Relaxed structures: FrCuO2

Films of FrCuO2 with (100) faces were cut to different thicknesses. Each has the bulk's composition, and bare surfaces. Indices refer to the conventional cell of the ordered crystal (Cmcm). The in-plane lattice was held at the bulk's, and all atoms relaxed.

FrCuO2 (Cmcm), relaxed in HSE06:
{"group": "Cmcm", "cell": {"a": 5.586, "b": 12.236, "c": 5.414}, "sites": [["Cu", "4c", 0, 0.4986, 0.25], ["Fr", "4c", 0, 0.1822, 0.25], ["O", "8f", 0, 0.4014, 0.5027]]}

FrCuO2 (Cmcm), relaxed in PBEsol:
{"group": "Cmcm", "cell": {"a": 5.477, "b": 12.007, "c": 5.442}, "sites": [["Cu", "4c", 0, 0.4982, 0.25], ["Fr", "4c", 0, 0.1818, 0.25], ["O", "8f", 0, 0.3991, 0.5033]]}

FrCuO2 (Cmcm), relaxed in r2SCAN+D4:
{"group": "Cmcm", "cell": {"a": 5.505, "b": 12.158, "c": 5.414}, "sites": [["Cu", "4c", 0, 0.4984, 0.25], ["Fr", "4c", 0, 0.1811, 0.25], ["O", "8f", 0, 0.4002, 0.5029]]}

The (100) surface of FrCuO2 (Cmcm), 5.5 Å film, relaxed in HSE06:
16
Lattice="12.264 0 0 0 5.4101 0 0 0 15.7392" pbc="T T F"
Fr 3.14 1.353 6.076
Fr 9.124 4.058 6.076
O 11.061 0.001 7.767
Cu 0 1.353 7.763
O 1.203 2.706 7.767
O 11.061 2.704 7.767
Cu 0 4.058 7.763
O 1.203 5.409 7.767
O 4.929 0.001 7.972
Cu 6.132 1.353 7.976
O 4.929 2.704 7.972
O 7.335 2.706 7.972
Cu 6.132 4.058 7.976
O 7.335 5.409 7.972
Fr 9.272 1.353 9.664
Fr 2.992 4.058 9.664

The (100) surface of FrCuO2 (Cmcm), 5.5 Å film, relaxed in PBEsol:
16
Lattice="12.0084 0 0 0 5.4413 0 0 0 15.7392" pbc="T T F"
Fr 3.095 1.36 6.071
Fr 8.913 4.081 6.071
O 10.803 0.002 7.75
Cu 0.002 1.36 7.745
O 1.206 2.723 7.75
O 10.803 2.719 7.75
Cu 12.006 4.081 7.745
O 1.206 5.439 7.75
O 4.799 0.002 7.99
Cu 6.006 1.36 7.994
O 4.799 2.719 7.99
O 7.21 2.723 7.99
Cu 6.002 4.081 7.994
O 7.21 5.439 7.99
Fr 9.099 1.36 9.669
Fr 2.909 4.081 9.669

The (100) surface of FrCuO2 (Cmcm), 5.5 Å film, relaxed in r2SCAN:
16
Lattice="12.1764 0 0 0 5.4227 0 0 0 15.7392" pbc="T T F"
Fr 3.122 1.356 6.041
Fr 9.054 4.067 6.041
O 10.968 0.001 7.769
Cu 0.001 1.356 7.765
O 1.208 2.713 7.769
O 10.968 2.71 7.769
Cu 12.175 4.067 7.765
O 1.208 5.421 7.769
O 4.88 0.001 7.971
Cu 6.09 1.356 7.975
O 4.88 2.71 7.971
O 7.297 2.713 7.971
Cu 6.087 4.067 7.975
O 7.297 5.421 7.971
Fr 9.211 1.356 9.698
Fr 2.966 4.067 9.698

The (100) surface of FrCuO2 (Cmcm), 5.5 Å film, relaxed in r2SCAN+D4:
16
Lattice="12.1554 0 0 0 5.4132 0 0 0 15.7392" pbc="T T F"
Fr 3.11 1.353 6.037
Fr 9.045 4.06 6.037
O 10.946 0.001 7.779
Cu 0.001 1.353 7.775
O 1.209 2.708 7.779
O 10.946 2.705 7.779
Cu -0.001 4.06 7.775
O 1.209 5.412 7.779
O 4.868 0.001 7.96
Cu 6.079 1.353 7.964
O 4.868 2.705 7.96
O 7.287 2.708 7.96
Cu 6.077 4.06 7.964
O 7.287 5.412 7.96
Fr 9.188 1.353 9.702
Fr 2.968 4.06 9.702

The (100) surface of FrCuO2 (Cmcm), 8.2 Å film, relaxed in HSE06:
24
Lattice="12.264 0 0 0 5.4101 0 0 0 18.4784" pbc="T T F"
Fr 3.673 1.353 6.49
Fr 8.591 4.058 6.49
O 11.058 0.004 6.599
Cu 0.004 1.353 6.555
O 1.206 2.709 6.599
O 11.058 2.701 6.599
Cu 12.26 4.058 6.555
O 1.206 5.406 6.599
O 4.923 0.021 9.239
Cu 6.152 1.353 9.239
Fr 10.075 1.353 9.239
O 4.923 2.684 9.239
O 7.341 2.726 9.239
Fr 2.189 4.058 9.239
Cu 6.112 4.058 9.239
O 7.341 5.389 9.239
O 11.058 0.004 11.879
Cu 0.004 1.353 11.924
O 1.206 2.709 11.879
O 11.058 2.701 11.879
Cu 12.26 4.058 11.924
O 1.206 5.406 11.879
Fr 3.673 1.353 11.988
Fr 8.591 4.058 11.988

The (100) surface of FrCuO2 (Cmcm), 8.2 Å film, relaxed in PBEsol:
24
Lattice="12.0084 0 0 0 5.4413 0 0 0 18.4784" pbc="T T F"
Fr 3.626 1.36 6.535
Fr 8.382 4.081 6.535
O 10.797 0.009 6.616
Cu 0.009 1.36 6.578
O 1.211 2.73 6.616
O 10.797 2.712 6.616
Cu 11.999 4.081 6.578
O 1.211 5.432 6.616
O 4.791 0.024 9.239
Cu 6.029 1.36 9.239
Fr 9.879 1.36 9.239
O 4.791 2.697 9.239
O 7.217 2.745 9.239
Fr 2.13 4.081 9.239
Cu 5.98 4.081 9.239
O 7.217 5.417 9.239
O 10.797 0.009 11.863
Cu 0.009 1.36 11.901
Fr 3.626 1.36 11.943
O 1.211 2.73 11.863
O 10.797 2.712 11.863
Fr 8.382 4.081 11.943
Cu 11.999 4.081 11.901
O 1.211 5.432 11.863

The (100) surface of FrCuO2 (Cmcm), 8.2 Å film, relaxed in r2SCAN:
24
Lattice="12.1764 0 0 0 5.4227 0 0 0 18.4784" pbc="T T F"
Fr 3.685 1.356 6.501
Fr 8.491 4.067 6.501
O 10.963 0.006 6.593
Cu 0.006 1.356 6.552
O 1.213 2.717 6.593
O 10.963 2.705 6.593
Cu 12.17 4.067 6.552
O 1.213 5.417 6.593
O 4.871 0.022 9.239
Cu 6.11 1.356 9.239
Fr 10.017 1.356 9.239
O 4.871 2.689 9.239
O 7.305 2.733 9.239
Fr 2.159 4.067 9.239
Cu 6.066 4.067 9.239
O 7.305 5.401 9.239
O 10.963 0.006 11.886
Cu 0.006 1.356 11.926
O 1.213 2.717 11.886
O 10.963 2.705 11.886
Cu 12.17 4.067 11.926
O 1.213 5.417 11.886
Fr 3.685 1.356 11.977
Fr 8.491 4.067 11.977

The (100) surface of FrCuO2 (Cmcm), 8.2 Å film, relaxed in r2SCAN+D4:
24
Lattice="12.1554 0 0 0 5.4132 0 0 0 18.4784" pbc="T T F"
Fr 3.681 1.353 6.486
Fr 8.474 4.06 6.486
O 10.941 0.007 6.592
Cu 0.007 1.353 6.553
O 1.214 2.714 6.592
O 10.941 2.699 6.592
Cu 12.148 4.06 6.553
O 1.214 5.406 6.592
O 4.861 0.026 9.239
Cu 6.103 1.353 9.239
Fr 9.996 1.353 9.239
O 4.861 2.681 9.239
O 7.295 2.732 9.239
Fr 2.159 4.06 9.239
Cu 6.052 4.06 9.239
O 7.295 5.388 9.239
O 10.941 0.007 11.886
Cu 0.007 1.353 11.925
O 1.214 2.714 11.886
O 10.941 2.699 11.886
Cu 12.148 4.06 11.925
O 1.214 5.406 11.886
Fr 3.681 1.353 11.993
Fr 8.474 4.06 11.993

The (100) surface of FrCuO2 (Cmcm), 11.0 Å film, relaxed in HSE06:
32
Lattice="12.264 0 0 0 5.4101 0 0 0 21.2176" pbc="T T F"
Fr 3.643 1.353 6.333
Fr 8.621 4.058 6.333
Cu 0.004 1.353 6.749
Cu 12.26 4.058 6.749
O 11.059 0.004 6.791
O 1.205 2.709 6.791
O 11.059 2.701 6.791
O 1.205 5.406 6.791
O 4.923 0.016 8.916
Cu 6.149 1.353 8.92
O 4.923 2.689 8.916
O 7.341 2.721 8.916
Cu 6.115 4.058 8.92
O 7.341 5.394 8.916
Fr 10.043 1.353 9.389
Fr 2.221 4.058 9.389
Fr 3.911 1.353 11.829
Fr 8.353 4.058 11.829
O 11.055 0.016 12.302
Cu 0.017 1.353 12.298
O 1.209 2.721 12.302
O 11.055 2.689 12.302
Cu 12.247 4.058 12.298
O 1.209 5.394 12.302
O 4.927 0.004 14.427
O 4.927 2.701 14.427
O 7.337 2.709 14.427
O 7.337 5.406 14.427
Cu 6.136 1.353 14.469
Cu 6.128 4.058 14.469
Fr 9.775 1.353 14.884
Fr 2.489 4.058 14.884

The (100) surface of FrCuO2 (Cmcm), 11.0 Å film, relaxed in PBEsol:
32
Lattice="12.0084 0 0 0 5.4413 0 0 0 21.2176" pbc="T T F"
Fr 3.591 1.36 6.396
Fr 8.417 4.081 6.396
Cu 0.009 1.36 6.823
Cu 11.999 4.081 6.823
O 10.8 0.009 6.861
O 1.209 2.73 6.861
O 10.8 2.711 6.861
O 1.209 5.432 6.861
O 4.791 0.019 8.949
O 4.791 2.702 8.949
O 7.217 2.74 8.949
O 7.217 5.422 8.949
Cu 6.026 1.36 8.951
Cu 5.983 4.081 8.951
Fr 9.836 1.36 9.427
Fr 2.172 4.081 9.427
Fr 3.832 1.36 11.79
Fr 8.177 4.081 11.79
O 10.795 0.019 12.269
Cu 0.022 1.36 12.267
O 1.213 2.74 12.269
O 10.795 2.702 12.269
Cu 11.987 4.081 12.267
O 1.213 5.422 12.269
O 4.796 0.009 14.357
Cu 6.013 1.36 14.395
O 4.796 2.711 14.357
O 7.213 2.73 14.357
Cu 5.995 4.081 14.395
O 7.213 5.432 14.357
Fr 9.595 1.36 14.821
Fr 2.413 4.081 14.821

The (100) surface of FrCuO2 (Cmcm), 11.0 Å film, relaxed in r2SCAN:
32
Lattice="12.1764 0 0 0 5.4227 0 0 0 21.2176" pbc="T T F"
Fr 3.655 1.356 6.335
Fr 8.521 4.067 6.335
Cu 0.008 1.356 6.74
Cu 12.169 4.067 6.74
O 10.965 0.008 6.779
O 1.211 2.719 6.779
O 10.965 2.703 6.779
O 1.211 5.415 6.779
O 4.872 0.017 8.933
Cu 6.107 1.356 8.936
O 4.872 2.695 8.933
O 7.304 2.728 8.933
Cu 6.069 4.067 8.936
O 7.304 5.406 8.933
Fr 9.987 1.356 9.391
Fr 2.189 4.067 9.391
Fr 3.899 1.356 11.827
Fr 8.277 4.067 11.827
O 10.961 0.017 12.285
Cu 0.019 1.356 12.281
O 1.216 2.728 12.285
O 10.961 2.695 12.285
Cu 12.158 4.067 12.281
O 1.216 5.406 12.285
O 4.877 0.008 14.438
O 4.877 2.703 14.438
O 7.299 2.719 14.438
O 7.299 5.415 14.438
Cu 6.096 1.356 14.477
Cu 6.081 4.067 14.477
Fr 9.743 1.356 14.883
Fr 2.433 4.067 14.883

The (100) surface of FrCuO2 (Cmcm), 11.0 Å film, relaxed in r2SCAN+D4:
32
Lattice="12.1554 0 0 0 5.4132 0 0 0 21.2176" pbc="T T F"
Fr 3.652 1.353 6.353
Fr 8.504 4.06 6.353
O 10.943 0.008 6.809
Cu 0.008 1.353 6.774
O 1.212 2.715 6.809
O 10.943 2.699 6.809
Cu 12.148 4.06 6.774
O 1.212 5.405 6.809
O 4.862 0.02 8.941
Cu 6.1 1.353 8.946
O 4.862 2.687 8.941
O 7.294 2.727 8.941
Cu 6.055 4.06 8.946
O 7.294 5.393 8.941
Fr 9.96 1.353 9.401
Fr 2.196 4.06 9.401
Fr 3.882 1.353 11.816
Fr 8.273 4.06 11.816
O 10.939 0.02 12.277
Cu 0.023 1.353 12.271
O 1.216 2.727 12.277
O 10.939 2.687 12.277
Cu 12.133 4.06 12.271
O 1.216 5.393 12.277
O 4.865 0.008 14.408
Cu 6.086 1.353 14.444
O 4.865 2.699 14.408
O 7.29 2.715 14.408
Cu 6.07 4.06 14.444
O 7.29 5.405 14.408
Fr 9.729 1.353 14.865
Fr 2.426 4.06 14.865

The (100) surface of FrCuO2 (Cmcm), 13.7 Å film, relaxed in HSE06:
40
Lattice="12.264 0 0 0 5.4101 0 0 0 23.9567" pbc="T T F"
Fr 3.656 1.353 6.36
Fr 8.608 4.058 6.36
O 11.058 0.004 6.637
Cu 0.003 1.353 6.597
O 1.206 2.709 6.637
O 11.058 2.701 6.637
Cu 12.261 4.058 6.597
O 1.206 5.406 6.637
O 4.923 0.02 9.045
Cu 6.151 1.353 9.044
O 4.923 2.685 9.045
O 7.341 2.725 9.045
Cu 6.113 4.058 9.044
O 7.341 5.39 9.045
Fr 10.031 1.353 9.258
Fr 2.233 4.058 9.258
O 11.058 0.009 11.978
Cu 0.015 1.353 11.978
Fr 3.929 1.353 11.978
O 1.206 2.714 11.978
O 11.058 2.696 11.978
Fr 8.335 4.058 11.978
Cu 12.249 4.058 11.978
O 1.206 5.401 11.978
Fr 10.031 1.353 14.699
Fr 2.233 4.058 14.699
O 4.923 0.02 14.912
Cu 6.151 1.353 14.913
O 4.923 2.685 14.912
O 7.341 2.725 14.912
Cu 6.113 4.058 14.913
O 7.341 5.39 14.912
O 11.058 0.004 17.319
O 1.206 2.709 17.319
O 11.058 2.701 17.319
O 1.206 5.406 17.319
Cu 0.003 1.353 17.36
Cu 12.261 4.058 17.36
Fr 3.656 1.353 17.597
Fr 8.608 4.058 17.597

The (100) surface of FrCuO2 (Cmcm), 13.7 Å film, relaxed in PBEsol:
40
Lattice="12.0084 0 0 0 5.4413 0 0 0 23.9567" pbc="T T F"
Fr 3.613 1.36 6.467
Fr 8.396 4.081 6.467
O 10.798 0.009 6.713
Cu 0.009 1.36 6.676
O 1.21 2.73 6.713
O 10.798 2.712 6.713
Cu 12 4.081 6.676
O 1.21 5.432 6.713
O 4.792 0.024 9.113
Cu 6.028 1.36 9.111
O 4.792 2.697 9.113
O 7.216 2.744 9.113
Cu 5.98 4.081 9.111
O 7.216 5.418 9.113
Fr 9.825 1.36 9.3
Fr 2.183 4.081 9.3
O 10.796 0.012 11.978
Cu 0.018 1.36 11.978
Fr 3.848 1.36 11.978
O 1.212 2.733 11.978
O 10.796 2.709 11.978
Fr 8.16 4.081 11.978
Cu 11.99 4.081 11.978
O 1.212 5.429 11.978
Fr 9.825 1.36 14.657
Fr 2.183 4.081 14.657
O 4.792 0.024 14.844
Cu 6.028 1.36 14.846
O 4.792 2.697 14.844
O 7.216 2.744 14.844
Cu 5.98 4.081 14.846
O 7.216 5.418 14.844
O 10.798 0.009 17.244
O 1.21 2.73 17.244
O 10.798 2.712 17.244
O 1.21 5.432 17.244
Cu 0.009 1.36 17.281
Cu 12 4.081 17.281
Fr 3.613 1.36 17.49
Fr 8.396 4.081 17.49

The (100) surface of FrCuO2 (Cmcm), 13.7 Å film, relaxed in r2SCAN:
40
Lattice="12.1764 0 0 0 5.4227 0 0 0 23.9567" pbc="T T F"
Fr 3.674 1.356 6.377
Fr 8.503 4.067 6.377
O 10.964 0.008 6.622
Cu 0.007 1.356 6.584
O 1.212 2.719 6.622
O 10.964 2.704 6.622
Cu 12.169 4.067 6.584
O 1.212 5.415 6.622
O 4.874 0.02 9.071
Cu 6.109 1.356 9.07
O 4.874 2.691 9.071
O 7.303 2.732 9.071
Cu 6.068 4.067 9.07
O 7.303 5.402 9.071
Fr 9.98 1.356 9.256
Fr 2.196 4.067 9.256
O 10.962 0.011 11.978
Cu 0.016 1.356 11.978
Fr 3.915 1.356 11.978
O 1.215 2.722 11.978
O 10.962 2.701 11.978
Fr 8.261 4.067 11.978
Cu 12.16 4.067 11.978
O 1.215 5.412 11.978
Fr 9.98 1.356 14.701
Fr 2.196 4.067 14.701
O 4.874 0.02 14.886
Cu 6.109 1.356 14.887
O 4.874 2.691 14.886
O 7.303 2.732 14.886
Cu 6.068 4.067 14.887
O 7.303 5.402 14.886
O 10.964 0.008 17.335
O 1.212 2.719 17.335
O 10.964 2.704 17.335
O 1.212 5.415 17.335
Cu 0.007 1.356 17.373
Cu 12.169 4.067 17.373
Fr 3.674 1.356 17.579
Fr 8.503 4.067 17.579

The (100) surface of FrCuO2 (Cmcm), 13.7 Å film, relaxed in r2SCAN+D4:
40
Lattice="12.1554 0 0 0 5.4132 0 0 0 23.9567" pbc="T T F"
Fr 3.672 1.353 6.412
Fr 8.484 4.06 6.412
Cu 0.007 1.353 6.624
Cu 12.149 4.06 6.624
O 10.942 0.007 6.661
O 1.213 2.714 6.661
O 10.942 2.699 6.661
O 1.213 5.406 6.661
O 4.863 0.021 9.094
Cu 6.099 1.353 9.094
O 4.863 2.685 9.094
O 7.292 2.728 9.094
Cu 6.056 4.06 9.094
O 7.292 5.392 9.094
Fr 9.954 1.353 9.277
Fr 2.201 4.06 9.277
O 10.94 0.011 11.978
Cu 0.017 1.353 11.978
Fr 3.899 1.353 11.978
O 1.215 2.717 11.978
O 10.94 2.696 11.978
Fr 8.256 4.06 11.978
Cu 12.138 4.06 11.978
O 1.215 5.403 11.978
Fr 9.954 1.353 14.68
Fr 2.201 4.06 14.68
O 4.863 0.021 14.863
Cu 6.099 1.353 14.863
O 4.863 2.685 14.863
O 7.292 2.728 14.863
Cu 6.056 4.06 14.863
O 7.292 5.392 14.863
O 10.942 0.007 17.296
Cu 0.007 1.353 17.332
O 1.213 2.714 17.296
O 10.942 2.699 17.296
Cu 12.149 4.06 17.332
O 1.213 5.406 17.296
Fr 3.672 1.353 17.545
Fr 8.484 4.06 17.545
